Relaxed structures from a DFT study of interstitial H in amorphous In-Ga oxide (In:Ga = 1:1)

They can include metastable forms and reference structures, such as a clean host or a free molecule. Learned potentials proposed many of the starting structures, and made any amorphous part.

A periodic cell (Ga36HIn36O108, charge -1), relaxed in r2SCAN:
181
Lattice="13.2129 0 0 0 13.2129 0 0 0 13.2129" pbc="T T T"
O 12.075 3.658 0.108
O 11.368 1.086 0.211
Ga 13.127 5.14 0.201
In 6.401 6.357 0.157
O 11.859 6.422 0.167
O 11.411 11.575 0.216
O 5.779 0.061 0.35
Ga 12.737 13.086 0.441
In 4.796 1.972 0.598
O 9.796 7.692 0.647
O 2.496 7.109 0.695
O 8.628 12.489 0.701
O 2.833 0.971 0.816
O 6.583 3.05 0.872
Ga 3.136 5.384 0.878
In 0.06 9.972 0.941
In 10.051 5.618 1.007
In 7.362 9.533 0.985
O 0.73 11.943 1.258
O 1.292 4.888 1.407
In 2.968 9.004 1.399
H 4.285 11.402 1.369
Ga 10.069 11.592 1.498
O 3.599 3.589 1.586
Ga 6.975 12.58 1.584
O 9.309 2.001 1.707
O 8.05 5.401 1.804
O 4.853 5.828 1.82
O 0.028 1.355 1.882
In 11.471 2.663 1.874
O 6.84 7.726 1.868
O 9.134 10.056 1.89
Ga 2.296 12.716 1.855
O 6.219 10.949 2.004
O 3.552 11.319 2.013
Ga 10.274 8.617 2.156
In 7.893 3.408 2.429
In 2.007 2.323 2.463
O 1.258 9.293 2.525
O 11.758 9.638 2.465
O 10.86 4.599 2.635
Ga 5.268 7.324 2.857
O 4.244 8.775 2.943
O 10.728 12.399 2.989
Ga 4.396 4.327 3.192
Ga 1.149 5.242 3.262
O 7.392 13.178 3.269
O 2.008 0.378 3.436
O 9.927 7.378 3.442
In 9.342 0.697 3.616
O 0.614 3.498 3.612
In 8.009 6.59 3.59
O 6.191 4.021 3.664
In 4.903 10.628 3.737
In 13.052 0.558 3.85
O 2.961 5.556 3.76
O 13.125 6.465 3.829
In 5.193 1.007 3.882
O 11.211 1.786 3.859
O 3.507 2.888 4.113
In 0.564 8.469 4.247
O 8.735 2.753 4.337
In 11.333 10.727 4.298
In 11.103 5.907 4.41
O 6.103 6.957 4.465
O 6.56 9.754 4.663
O 9.385 10.413 4.803
O 12.815 12.033 4.898
O 8.864 5.369 5.061
In 7.537 11.647 5.129
O 5.413 12.368 5.118
Ga 10.417 2.859 5.214
O 11.961 8.845 5.196
O 2.235 7.66 5.352
Ga 0.242 3.36 5.495
In 7.18 3.767 5.478
O 11.697 4.176 5.505
O 3.9 10.301 5.555
O 8.875 13.159 5.551
O 0.24 1.536 5.655
Ga 2.784 5.949 5.744
O 5.418 2.182 5.849
Ga 6.367 8.327 5.783
O 1.095 10.012 5.836
Ga 3.8 3.105 5.911
O 1.514 4.6 5.976
O 8.184 7.957 6.105
O 4.367 4.919 6.188
Ga 2.664 9.203 6.277
Ga 0.821 11.751 6.3
Ga 9.062 9.549 6.368
O 10.505 1.821 6.722
O 11.091 6.676 6.746
Ga 4.303 11.835 6.652
O 2.478 12.513 6.714
O 7.699 2.228 6.861
Ga 11.903 8.357 6.982
O 7.768 10.652 7.024
In 8.87 6.297 7.146
Ga 8.976 0.712 7.248
O 6.968 5.043 7.162
O 2.801 2.486 7.299
O 5.367 7.739 7.255
In 12.358 1.198 7.462
Ga 6.028 1.355 7.467
O 10.547 9.595 7.493
O 13.07 3.232 7.646
Ga 5.287 5.863 7.586
O 4.572 0.247 7.74
O 9.684 4.466 7.682
O 2.765 6.155 7.745
O 13.089 12.46 7.714
Ga 2.795 0.726 7.937
In 11.683 4.804 7.863
O 2.868 8.834 8.044
In 1.727 4.225 8.096
O 4.967 10.767 8.059
O 7.251 13.201 8.077
O 0.035 8.476 8.2
O 10.231 12.825 8.273
In 8.03 3.507 8.468
Ga 1.62 7.432 8.519
O 0.258 5.751 8.7
Ga 4.633 9.04 8.697
Ga 10.348 11.042 8.659
In 6.901 11.177 8.87
O 8.956 1.695 9.098
O 6.09 2.469 9.142
O 8.267 7.015 9.097
O 5.55 5.545 9.418
O 1.89 0.675 9.511
O 12.188 1.096 9.667
O 8.852 10.592 9.668
O 2.859 3.96 9.81
O 6.277 9.195 9.778
In 0.223 12.537 9.831
Ga 10.37 0.842 9.891
O 11.709 10.983 9.968
In 7.267 0.898 10.141
O 11.428 4.72 10.14
O 1.194 10.764 10.216
O 8.278 4.35 10.321
Ga 7.235 5.933 10.269
In 13.042 9.188 10.332
Ga 12.758 6.059 10.396
O 1.395 7.571 10.381
In 4.867 3.78 10.476
In 8.303 8.655 10.527
O 3.872 8.957 10.524
O 11.708 7.509 10.632
O 6.414 12.338 10.657
Ga 9.987 4.103 11.058
O 10.437 2.322 11.249
O 9.622 12.985 11.211
Ga 2.051 4.252 11.405
In 2.853 10.669 11.382
O 3.563 12.607 11.504
In 2.436 1.073 11.61
Ga 5.538 9.158 11.604
In 10.331 11.099 11.608
O 0.632 5.38 11.719
O 7.6 6.97 11.73
O 9.909 9.148 11.718
In 12.459 2.151 11.796
O 4.248 2.274 11.804
O 7.681 1.85 11.92
O 1.244 2.73 11.939
O 6.187 4.726 11.922
In 2.895 7.454 11.86
O 0.332 0.181 11.954
Ga 5.289 12.262 12.087
O 3.367 5.234 12.225
O 7.236 9.688 12.208
Ga 11.145 7.938 12.428
Ga 7.476 3.565 12.509
O 12.501 9.208 12.457
O 4.724 10.573 12.565
O 4.942 7.726 12.659
O 9.202 4.333 12.75
In 9.345 1.069 12.928
O 2.001 9.557 12.902

A periodic cell (Ga36HIn36O108, charge -1), relaxed in HSE06:
181
Lattice="13.2129 0 0 0 13.2129 0 0 0 13.2129" pbc="T T T"
Ga 13.113 5.118 0.124
In 6.496 6.346 0.1
O 12.229 3.547 0.163
O 11.401 11.529 0.231
O 11.35 1.057 0.27
O 5.756 0.066 0.353
O 2.696 7.275 0.445
Ga 12.722 13.088 0.506
In 4.731 1.97 0.613
O 10.021 7.665 0.742
O 8.621 12.49 0.729
O 2.796 0.955 0.844
Ga 3.116 5.486 0.841
O 6.536 3.016 0.878
In 10.012 5.592 0.933
In 7.291 9.593 0.976
In 13.19 10.052 0.995
O 1.259 5.218 1.372
In 2.857 9.068 1.412
H 4.239 11.474 1.468
Ga 10.054 11.561 1.524
O 0.572 12.014 1.549
O 3.504 3.632 1.586
Ga 6.963 12.627 1.595
O 9.289 2.029 1.709
O 8.03 5.396 1.773
O 4.809 5.847 1.792
O 6.808 7.735 1.762
O 0.024 1.41 1.936
In 11.459 2.67 1.898
O 9.082 10.034 1.863
Ga 2.239 12.735 1.922
O 6.21 10.995 2.027
O 3.541 11.403 2.142
Ga 10.244 8.647 2.242
In 7.848 3.397 2.423
In 2.01 2.331 2.524
O 1.136 9.14 2.514
O 11.679 9.736 2.519
O 10.875 4.649 2.562
Ga 5.258 7.356 2.783
O 4.25 8.819 2.853
O 10.664 12.406 3.008
Ga 4.357 4.361 3.174
Ga 1.132 5.326 3.247
O 7.362 0.041 3.264
O 2.001 0.43 3.494
O 9.871 7.413 3.517
In 9.316 0.714 3.615
O 0.619 3.58 3.56
In 7.993 6.553 3.567
O 6.174 4.061 3.656
O 2.941 5.606 3.763
In 4.904 10.631 3.753
In 13.037 0.566 3.855
In 5.184 1.004 3.882
O 11.18 1.794 3.866
O 13.074 6.479 3.886
O 3.496 2.947 4.133
O 8.723 2.77 4.341
In 0.521 8.473 4.31
In 11.057 5.883 4.373
O 6.112 7.007 4.386
In 11.31 10.778 4.352
O 6.55 9.776 4.696
O 9.371 10.417 4.826
O 12.792 12.072 4.931
O 8.859 5.371 5.036
O 5.429 12.375 5.127
In 7.532 11.648 5.174
Ga 10.401 2.839 5.25
O 11.949 8.9 5.253
Ga 0.227 3.404 5.436
O 2.216 7.677 5.359
In 7.157 3.734 5.471
O 11.675 4.175 5.475
O 8.857 13.164 5.549
O 0.209 1.593 5.631
O 3.895 10.317 5.553
Ga 2.766 5.964 5.756
Ga 6.374 8.312 5.764
O 1.109 10.048 5.822
O 5.419 2.21 5.863
Ga 3.796 3.127 5.927
O 1.515 4.59 5.972
O 8.171 7.955 6.14
O 4.355 4.941 6.216
Ga 2.661 9.22 6.27
Ga 0.827 11.776 6.301
Ga 9.059 9.537 6.382
Ga 4.311 11.849 6.649
O 10.513 1.782 6.739
O 2.487 12.524 6.718
O 11.077 6.678 6.783
O 7.704 2.202 6.863
Ga 11.887 8.35 7.021
O 6.988 5.015 7.139
In 8.876 6.28 7.131
O 7.806 10.671 7.053
O 5.376 7.722 7.231
Ga 8.983 0.674 7.263
O 2.79 2.487 7.303
In 12.389 1.235 7.47
Ga 6.036 1.354 7.472
O 10.53 9.578 7.52
O 9.692 4.437 7.607
Ga 5.34 5.854 7.581
O 4.575 0.26 7.731
O 13.052 3.252 7.666
O 2.704 6.161 7.73
O 13.113 12.502 7.715
Ga 2.8 0.731 7.944
In 11.674 4.818 7.867
O 2.894 8.831 8.023
O 5.006 10.781 8.036
In 1.704 4.238 8.089
O 7.251 13.194 8.095
O 0.058 8.492 8.192
O 10.213 12.783 8.301
In 8.079 3.474 8.443
Ga 1.608 7.442 8.509
O 0.231 5.745 8.726
Ga 4.645 9.072 8.665
Ga 10.352 11.009 8.693
In 6.928 11.164 8.887
O 8.969 1.665 9.117
O 8.275 6.986 9.086
O 6.106 2.449 9.151
O 5.581 5.525 9.413
O 1.912 0.626 9.526
O 12.201 1.05 9.681
O 6.307 9.184 9.734
O 8.866 10.55 9.709
O 2.9 3.988 9.77
In 0.232 12.509 9.826
Ga 10.384 0.804 9.902
O 11.722 10.959 9.992
In 7.266 0.883 10.139
O 11.355 4.729 10.1
O 1.205 10.755 10.25
O 8.3 4.303 10.284
Ga 7.28 5.888 10.271
Ga 12.687 6.013 10.413
O 1.503 7.586 10.369
In 13.101 9.166 10.366
In 4.888 3.748 10.459
In 8.351 8.598 10.535
O 3.886 9.031 10.503
O 11.761 7.555 10.562
O 6.434 12.321 10.675
Ga 9.978 4.058 11.068
O 9.662 12.958 11.242
O 10.481 2.292 11.264
Ga 2.059 4.195 11.358
Ga 5.582 9.169 11.532
In 2.84 10.65 11.453
O 3.587 12.572 11.516
In 2.45 1.02 11.617
In 3.131 7.279 11.624
In 10.332 11.067 11.614
O 0.653 5.331 11.656
O 7.811 6.856 11.74
O 9.941 9.116 11.749
In 12.479 2.078 11.83
O 4.23 2.269 11.809
O 1.252 2.669 11.833
O 7.698 1.8 11.924
O 6.222 4.691 11.896
O 0.334 0.138 12.025
Ga 5.301 12.235 12.103
O 3.363 5.164 12.213
O 7.274 9.608 12.196
O 5.12 7.545 12.307
Ga 11.189 7.906 12.402
Ga 7.451 3.495 12.524
O 12.614 9.068 12.529
O 4.777 10.52 12.573
O 9.18 4.232 12.758
In 9.354 1.044 12.944
O 11.667 6.135 12.922
O 1.919 10.108 13.182

A periodic cell (Ga36In36O108), relaxed in r2SCAN:
180
Lattice="13.2129 0 0 0 13.2129 0 0 0 13.2129" pbc="T T T"
O 12.064 3.673 0.105
In 6.456 6.38 0.149
O 11.371 1.101 0.21
Ga 13.122 5.153 0.225
O 11.877 6.448 0.233
O 11.315 11.623 0.227
O 5.686 0.147 0.297
In 4.711 2.059 0.411
Ga 12.723 13.07 0.432
O 9.755 7.625 0.612
O 6.473 3.112 0.795
O 2.639 7.185 0.806
O 2.882 0.926 0.867
Ga 3.161 5.431 0.939
In 0.037 9.937 0.946
O 8.563 12.639 0.875
In 10.05 5.577 1.034
In 7.186 9.684 1.087
O 0.718 11.916 1.22
O 1.306 4.929 1.414
In 2.991 9.191 1.437
Ga 9.993 11.584 1.52
O 3.584 3.545 1.605
Ga 6.855 12.836 1.596
O 9.328 2.04 1.698
O 8.028 5.337 1.848
O 9.075 10.031 1.831
O 0.021 1.323 1.862
In 11.495 2.662 1.874
O 4.912 5.749 1.874
O 6.841 7.758 1.859
Ga 2.338 12.591 1.892
Ga 10.222 8.602 2.082
O 3.472 11.218 2.146
O 6.442 11.212 2.331
In 1.997 2.228 2.415
In 7.782 3.292 2.384
O 11.671 9.674 2.417
O 1.193 9.206 2.504
O 10.955 4.613 2.642
Ga 5.271 7.3 2.847
O 6.932 0.914 2.947
O 4.302 8.769 2.939
O 10.566 12.376 3.053
Ga 4.426 4.255 3.178
Ga 1.169 5.183 3.264
O 1.984 0.338 3.43
O 9.962 7.369 3.409
In 9.262 0.757 3.55
O 0.678 3.429 3.616
In 8.046 6.609 3.567
O 6.149 3.716 3.729
In 4.788 10.699 3.696
In 13.056 0.503 3.832
O 11.22 1.735 3.821
O 2.998 5.412 3.777
O 13.205 6.391 3.971
O 3.695 2.618 4.102
In 5.379 1.239 4.321
O 8.796 2.782 4.323
In 0.592 8.438 4.269
In 11.293 10.676 4.282
In 11.133 5.899 4.417
O 6.13 6.894 4.446
O 6.436 9.74 4.7
O 9.358 10.387 4.87
O 12.809 11.959 4.851
O 8.884 5.385 5.056
O 5.4 12.466 5.076
Ga 10.479 2.825 5.177
O 11.959 8.808 5.189
In 7.466 11.482 5.229
O 2.35 7.655 5.27
O 8.539 13.209 5.385
Ga 0.282 3.287 5.506
In 7.317 3.821 5.487
O 11.751 4.14 5.487
O 0.231 1.464 5.65
O 3.879 10.364 5.566
Ga 2.816 5.948 5.749
Ga 6.348 8.268 5.765
Ga 3.631 3.18 5.949
O 1.817 4.301 5.915
O 1.101 9.946 5.859
O 5.335 2.318 6.092
O 8.171 7.917 6.084
O 4.397 4.954 6.193
Ga 2.706 9.182 6.265
Ga 0.801 11.696 6.28
Ga 9.069 9.474 6.417
O 10.466 1.693 6.623
O 11.097 6.645 6.739
Ga 4.266 11.834 6.686
O 2.441 12.495 6.722
O 7.678 2.203 6.853
Ga 11.91 8.33 6.98
O 7.785 10.583 7.1
Ga 8.899 0.67 7.184
O 7.032 5.032 7.171
In 8.906 6.287 7.166
O 5.364 7.713 7.248
In 12.32 1.132 7.426
O 2.822 2.453 7.427
O 10.541 9.529 7.533
Ga 5.985 1.366 7.591
O 13.076 3.205 7.585
O 9.698 4.408 7.638
Ga 5.371 5.847 7.552
O 2.61 6.136 7.675
O 13.036 12.387 7.68
O 4.546 0.205 7.768
In 11.679 4.769 7.883
Ga 2.761 0.686 7.957
O 2.884 8.798 8.033
In 1.7 4.197 8.134
O 4.974 10.738 8.057
O 7.22 13.172 8.082
O 0.019 8.451 8.217
O 10.157 12.773 8.202
In 8.055 3.465 8.476
Ga 1.604 7.44 8.536
O 0.217 5.702 8.712
Ga 4.628 9.021 8.721
Ga 10.308 11.009 8.658
In 6.878 11.154 8.921
O 8.941 1.65 9.082
O 8.273 6.999 9.091
O 6.117 2.443 9.204
O 5.566 5.542 9.378
O 1.823 0.621 9.504
O 12.148 1.055 9.606
O 8.83 10.582 9.703
O 2.843 4.073 9.836
O 6.28 9.172 9.803
In 0.168 12.482 9.8
Ga 10.348 0.801 9.869
O 11.674 10.977 9.96
In 7.306 0.836 10.193
O 11.435 4.677 10.159
O 1.163 10.728 10.201
O 8.296 4.327 10.317
Ga 7.241 5.91 10.266
In 4.851 3.806 10.415
Ga 12.767 6.024 10.419
O 1.394 7.545 10.397
In 13.018 9.156 10.352
O 3.862 8.958 10.528
In 8.293 8.632 10.557
O 11.709 7.466 10.657
O 6.365 12.318 10.697
Ga 9.991 4.083 11.079
O 10.429 2.292 11.233
O 9.566 12.967 11.203
In 2.815 10.632 11.382
Ga 2.067 4.236 11.466
O 3.512 12.568 11.504
In 2.36 1.016 11.562
Ga 5.535 9.143 11.618
In 10.321 11.074 11.612
O 4.129 2.292 11.674
O 7.664 6.929 11.724
O 9.909 9.122 11.702
In 12.442 2.155 11.796
O 0.637 5.367 11.75
O 0.28 0.165 11.925
O 7.678 1.844 11.945
O 1.229 2.705 11.937
O 6.183 4.744 11.854
In 2.879 7.467 11.933
Ga 5.218 12.228 12.127
O 3.353 5.229 12.302
O 7.217 9.661 12.29
Ga 11.124 7.907 12.435
Ga 7.459 3.579 12.46
O 12.434 9.243 12.456
O 4.979 7.656 12.588
O 4.711 10.528 12.605
O 9.19 4.309 12.762
In 9.363 1.078 12.926
O 1.97 9.489 12.875
